Relaxed structures: CsNa2CuO2

In CsNa2CuO2, every Cs atom was replaced by Li, K or Rb. Each began in the structure of CsNa2CuO2, and the atoms and the lattice relaxed within its symmetry.

CsNa2CuO2 (I4/mmm), relaxed in AM05 (SIESTA):
{"group": "I4/mmm", "cell": {"a": 4.639, "c": 9.947}, "sites": [["Cs", "2a", 0, 0, 0], ["Cu", "2b", 0, 0, 0.5], ["Na", "4d", 0, 0.5, 0.25], ["O", "4e", 0, 0, 0.3184]]}

LiNa2CuO2 (I4/mmm), relaxed in r2SCAN (our DFT code):
{"group": "I4/mmm", "cell": {"a": 4.822, "c": 7.126}, "sites": [["Cu", "2b", 0, 0, 0.5], ["Li", "2a", 0, 0, 0], ["Na", "4d", 0, 0.5, 0.25], ["O", "4e", 0, 0, 0.2496]]}

LiNa2CuO2 (I4/mmm), relaxed in AM05 (SIESTA):
{"group": "I4/mmm", "cell": {"a": 4.863, "c": 7.2}, "sites": [["Cu", "2b", 0, 0, 0.5], ["Li", "2a", 0, 0, 0], ["Na", "4d", 0, 0.5, 0.25], ["O", "4e", 0, 0, 0.2504]]}

KNa2CuO2 (I4/mmm), relaxed in r2SCAN (our DFT code):
{"group": "I4/mmm", "cell": {"a": 4.611, "c": 9.14}, "sites": [["Cu", "2b", 0, 0, 0.5], ["K", "2a", 0, 0, 0], ["Na", "4d", 0, 0.5, 0.25], ["O", "4e", 0, 0, 0.3055]]}

KNa2CuO2 (I4/mmm), relaxed in AM05 (SIESTA):
{"group": "I4/mmm", "cell": {"a": 4.653, "c": 9.187}, "sites": [["Cu", "2b", 0, 0, 0.5], ["K", "2a", 0, 0, 0], ["Na", "4d", 0, 0.5, 0.25], ["O", "4e", 0, 0, 0.305]]}

RbNa2CuO2 (I4/mmm), relaxed in r2SCAN (our DFT code):
{"group": "I4/mmm", "cell": {"a": 4.586, "c": 9.617}, "sites": [["Cu", "2b", 0, 0, 0.5], ["Na", "4d", 0, 0.5, 0.25], ["O", "4e", 0, 0, 0.3145], ["Rb", "2a", 0, 0, 0]]}

RbNa2CuO2 (I4/mmm), relaxed in PBEsol (our DFT code):
{"group": "I4/mmm", "cell": {"a": 4.603, "c": 9.515}, "sites": [["Cu", "2b", 0, 0, 0.5], ["Na", "4d", 0, 0.5, 0.25], ["O", "4e", 0, 0, 0.3127], ["Rb", "2a", 0, 0, 0]]}

RbNa2CuO2 (I4/mmm), relaxed in AM05 (SIESTA):
{"group": "I4/mmm", "cell": {"a": 4.618, "c": 9.681}, "sites": [["Cu", "2b", 0, 0, 0.5], ["Na", "4d", 0, 0.5, 0.25], ["O", "4e", 0, 0, 0.3145], ["Rb", "2a", 0, 0, 0]]}

RbNa2CuO2 (I4/mmm), held on the lattice of CsNa2CuO2, relaxed in r2SCAN (our DFT code):
{"group": "I4/mmm", "cell": {"a": 4.607, "c": 9.974}, "sites": [["Cu", "2b", 0, 0, 0.5], ["Na", "4d", 0, 0.5, 0.25], ["O", "4e", 0, 0, 0.3204], ["Rb", "2a", 0, 0, 0]]}

RbNa2CuO2 (I4/mmm), held on the lattice of CsNa2CuO2, relaxed in PBEsol (our DFT code):
{"group": "I4/mmm", "cell": {"a": 4.616, "c": 9.842}, "sites": [["Cu", "2b", 0, 0, 0.5], ["Na", "4d", 0, 0.5, 0.25], ["O", "4e", 0, 0, 0.3184], ["Rb", "2a", 0, 0, 0]]}

RbNa2CuO2 (I4/mmm), held on the lattice of CsNa2CuO2, relaxed in AM05 (SIESTA):
{"group": "I4/mmm", "cell": {"a": 4.639, "c": 9.948}, "sites": [["Cu", "2b", 0, 0, 0.5], ["Na", "4d", 0, 0.5, 0.25], ["O", "4e", 0, 0, 0.319], ["Rb", "2a", 0, 0, 0]]}
